Relaxed structures: Fm-3m Pd(111) on R-3 ScCl3(0001)

16 cells of Pd(111) on 3 of ScCl3(0001), with [01-1] along [10-10]; the film is strained by −0.2% and −0.2% in the plane and +0.4% along its normal. The learned potential PET-MAD placed the film on the substrate, for up to three pairs of terminations. DFT then relaxed up to 6 Å on each side of the interface, with the rest of the substrate held and the rest of the film rigid, and the same atoms of each slab alone.

The interface (Cl72Pd96Sc24), relaxed in r2SCAN+rVV10:
192
Lattice="0 10.9953 0 -9.5222 -5.4976 0 0 0 48" pbc="T T F"
Cl -8.39 -3.798 6.82
Cl -5.442 -1.831 6.82
Cl -8.389 0.133 6.82
Cl -2.041 0.133 6.82
Cl -5.216 1.699 6.82
Cl -8.616 3.667 6.82
Cl -2.268 3.666 6.82
Cl -5.215 5.631 6.82
Cl -2.042 7.197 6.82
Sc -6.352 -3.663 8.238
Sc -6.351 0.001 8.237
Sc -0.003 0.001 8.237
Sc -3.178 1.834 8.238
Sc -3.177 5.499 8.237
Sc -0.004 7.332 8.238
Cl -7.266 -1.836 9.649
Cl -4.305 0.128 9.648
Cl -4.091 3.662 9.649
Cl -7.479 5.625 9.648
Cl -1.131 5.625 9.648
Cl -0.917 9.159 9.649
Cl -7.483 1.708 9.651
Cl -1.135 1.708 9.651
Cl -4.309 7.205 9.651
Cl -8.602 -3.663 12.72
Cl -5.22 -1.714 12.72
Cl -8.397 -0.12 12.72
Cl -2.049 -0.12 12.72
Cl -5.428 1.835 12.72
Cl -8.394 3.783 12.72
Cl -2.046 3.783 12.72
Cl -5.223 5.378 12.72
Cl -2.254 7.332 12.72
Sc -3.174 -1.832 14.134
Sc -6.348 0 14.133
Sc 0 0 14.133
Sc -6.348 3.665 14.134
Sc 0 3.665 14.134
Sc -3.174 5.498 14.133
Cl -7.473 -1.712 15.547
Cl -4.303 -0.118 15.547
Cl -7.269 1.831 15.547
Cl -0.92 1.831 15.547
Cl -4.299 3.785 15.547
Cl -7.477 5.379 15.547
Cl -1.129 5.379 15.547
Cl -4.094 7.328 15.547
Cl -1.125 9.283 15.547
Cl -8.394 -3.547 18.589
Cl -5.223 -1.953 18.589
Cl -8.602 0.002 18.589
Cl -2.254 0.002 18.589
Cl -5.22 1.951 18.589
Cl -8.397 3.545 18.589
Cl -2.049 3.545 18.589
Cl -5.428 5.5 18.589
Cl -2.046 7.448 18.589
Sc -6.348 -3.665 20.003
Sc -3.174 -1.832 20.002
Sc -3.174 1.833 20.003
Sc -6.348 3.665 20.002
Sc 0 3.665 20.002
Sc 0 7.33 20.003
Cl -7.477 -1.951 21.417
Cl -4.094 -0.002 21.417
Cl -7.473 1.953 21.417
Cl -1.125 1.953 21.417
Cl -4.303 3.547 21.417
Cl -7.269 5.496 21.417
Cl -0.92 5.496 21.417
Cl -4.299 7.45 21.417
Cl -1.129 9.044 21.417
Cl -8.4 -3.784 24.432
Cl -5.412 -1.831 24.43
Cl -8.391 0.115 24.421
Cl -2.246 3.665 24.443
Cl -2.048 7.217 24.443
Cl -2.047 0.1 24.452
Cl -5.226 1.74 24.451
Cl -8.559 3.671 24.456
Cl -5.224 5.591 24.462
Sc -6.348 -3.658 25.829
Sc -6.346 -0.001 25.826
Sc -9.51 1.829 25.829
Sc -3.168 1.828 25.845
Sc -9.516 5.497 25.849
Sc -3.163 5.5 25.849
Cl -4.292 7.249 27.25
Cl -7.306 -1.821 27.253
Cl -4.307 0.091 27.262
Cl -7.467 1.698 27.284
Cl -1.105 1.739 27.258
Cl -4.07 3.663 27.286
Cl -7.473 5.649 27.292
Cl -1.083 5.588 27.255
Cl -0.924 9.146 27.26
Pd -7.527 -4.341 29.934
Pd -5.133 -2.96 29.945
Pd -7.524 -1.585 29.87
Pd -5.128 -0.195 29.919
Pd -7.532 1.188 29.892
Pd -0.401 2.541 29.922
Pd -0.411 5.304 29.892
Pd -2.765 -1.572 29.989
Pd -0.39 -0.2 29.998
Pd -2.768 1.179 29.993
Pd -5.15 2.558 29.976
Pd -7.527 3.926 29.982
Pd -2.784 3.924 29.967
Pd -5.151 5.292 29.999
Pd -2.777 6.675 29.986
Pd -0.398 8.062 29.961
Pd -8.329 -0.211 32.145
Pd -8.327 -2.954 32.175
Pd -5.951 -1.578 32.176
Pd -3.573 -0.205 32.238
Pd -5.954 1.165 32.198
Pd -1.184 1.174 32.24
Pd -8.325 2.536 32.216
Pd -3.57 2.545 32.246
Pd -1.185 3.917 32.197
Pd -8.323 5.293 32.241
Pd -5.952 6.669 32.228
Pd -1.181 6.66 32.216
Pd -3.571 8.038 32.243
Pd -5.948 3.915 32.251
Pd -3.567 5.289 32.25
Pd -1.185 9.412 32.252
Pd -6.751 -2.96 34.444
Pd -9.123 -1.589 34.432
Pd -6.754 -0.222 34.431
Pd -9.123 1.146 34.444
Pd -9.123 -4.333 34.461
Pd -4.377 -1.593 34.46
Pd -1.988 -0.217 34.474
Pd -4.374 1.154 34.465
Pd -6.749 2.522 34.462
Pd -1.982 2.536 34.465
Pd -9.124 3.9 34.471
Pd -4.367 3.904 34.477
Pd -6.747 5.282 34.472
Pd -1.98 5.277 34.46
Pd -4.37 6.654 34.471
Pd -1.985 8.022 34.469
Pd -7.544 -4.349 36.704
Pd -5.164 -2.975 36.704
Pd -7.544 -1.6 36.704
Pd -2.783 -1.601 36.704
Pd -5.164 -0.226 36.704
Pd -0.403 -0.226 36.704
Pd -7.544 1.148 36.704
Pd -2.783 1.148 36.704
Pd -5.164 2.523 36.704
Pd -0.403 2.523 36.704
Pd -7.544 3.897 36.704
Pd -2.783 3.897 36.704
Pd -5.164 5.271 36.704
Pd -0.403 5.271 36.704
Pd -2.783 6.646 36.704
Pd -0.403 8.02 36.704
Pd -8.336 -2.975 38.938
Pd -5.955 -1.601 38.938
Pd -8.336 -0.227 38.938
Pd -3.575 -0.227 38.938
Pd -5.955 1.148 38.938
Pd -1.194 1.148 38.938
Pd -8.336 2.522 38.938
Pd -3.575 2.522 38.938
Pd -5.955 3.897 38.938
Pd -1.194 3.897 38.938
Pd -8.336 5.271 38.938
Pd -3.575 5.271 38.938
Pd -5.955 6.645 38.938
Pd -1.194 6.645 38.938
Pd -3.575 8.02 38.938
Pd -1.194 9.394 38.938
Pd -9.131 -4.347 41.2
Pd -6.75 -2.973 41.2
Pd -9.131 -1.599 41.2
Pd -4.37 -1.599 41.2
Pd -6.75 -0.224 41.2
Pd -1.989 -0.224 41.2
Pd -9.131 1.15 41.2
Pd -4.37 1.15 41.2
Pd -6.75 2.525 41.2
Pd -1.989 2.525 41.2
Pd -9.131 3.899 41.2
Pd -4.37 3.899 41.2
Pd -6.75 5.273 41.2
Pd -1.989 5.273 41.2
Pd -4.37 6.648 41.2
Pd -1.989 8.022 41.2

The strained slab of Fm-3m Pd(111) alone (Pd96), relaxed in r2SCAN+rVV10:
96
Lattice="0 10.9953 0 -9.5222 -5.4976 0 0 0 25.6" pbc="T T F"
Pd -7.532 -4.328 7.191
Pd -5.152 -2.954 7.19
Pd -7.532 -1.579 7.188
Pd -2.771 -1.579 7.192
Pd -5.151 -0.205 7.19
Pd -0.389 -0.204 7.191
Pd -7.532 1.169 7.19
Pd -2.771 1.17 7.191
Pd -5.151 2.544 7.191
Pd -0.39 2.544 7.19
Pd -7.532 3.918 7.191
Pd -2.771 3.919 7.191
Pd -5.151 5.293 7.191
Pd -0.39 5.294 7.189
Pd -2.771 6.668 7.191
Pd -0.39 8.042 7.191
Pd -8.329 -2.957 9.451
Pd -5.949 -1.582 9.451
Pd -8.329 -0.209 9.45
Pd -3.568 -0.208 9.453
Pd -5.949 1.166 9.452
Pd -1.187 1.166 9.454
Pd -8.329 2.54 9.452
Pd -3.568 2.541 9.454
Pd -5.949 3.915 9.454
Pd -1.187 3.915 9.452
Pd -8.328 5.289 9.453
Pd -3.568 5.29 9.454
Pd -5.949 6.664 9.453
Pd -1.187 6.662 9.453
Pd -3.569 8.038 9.454
Pd -1.188 9.411 9.454
Pd -9.122 -4.334 11.684
Pd -6.742 -2.96 11.683
Pd -9.122 -1.586 11.683
Pd -4.362 -1.587 11.683
Pd -6.742 -0.212 11.682
Pd -1.981 -0.212 11.684
Pd -9.122 1.161 11.683
Pd -4.362 1.162 11.684
Pd -6.742 2.537 11.683
Pd -1.98 2.536 11.683
Pd -9.122 3.91 11.684
Pd -4.361 3.911 11.684
Pd -6.742 5.287 11.684
Pd -1.981 5.284 11.683
Pd -4.362 6.66 11.684
Pd -1.982 8.033 11.684
Pd -7.533 -4.338 13.916
Pd -5.152 -2.964 13.916
Pd -7.533 -1.589 13.916
Pd -2.772 -1.589 13.916
Pd -5.152 -0.215 13.916
Pd -0.391 -0.215 13.916
Pd -7.533 1.159 13.916
Pd -2.772 1.159 13.916
Pd -5.152 2.534 13.916
Pd -0.391 2.534 13.916
Pd -7.533 3.908 13.916
Pd -2.772 3.908 13.916
Pd -5.152 5.283 13.916
Pd -0.391 5.283 13.916
Pd -2.772 6.657 13.916
Pd -0.391 8.031 13.916
Pd -8.324 -2.964 16.15
Pd -5.944 -1.59 16.15
Pd -8.324 -0.215 16.15
Pd -3.563 -0.216 16.15
Pd -5.944 1.159 16.15
Pd -1.183 1.159 16.15
Pd -8.324 2.533 16.15
Pd -3.563 2.533 16.15
Pd -5.944 3.908 16.15
Pd -1.183 3.908 16.15
Pd -8.324 5.282 16.15
Pd -3.563 5.282 16.15
Pd -5.944 6.657 16.15
Pd -1.183 6.657 16.15
Pd -3.563 8.031 16.15
Pd -1.183 9.405 16.15
Pd -9.119 -4.336 18.412
Pd -6.739 -2.962 18.412
Pd -9.119 -1.587 18.412
Pd -4.358 -1.587 18.412
Pd -6.739 -0.213 18.412
Pd -1.978 -0.213 18.412
Pd -9.119 1.161 18.412
Pd -4.358 1.161 18.412
Pd -6.739 2.536 18.412
Pd -1.978 2.536 18.412
Pd -9.119 3.91 18.412
Pd -4.358 3.91 18.412
Pd -6.739 5.285 18.412
Pd -1.978 5.285 18.412
Pd -4.358 6.659 18.412
Pd -1.978 8.033 18.412
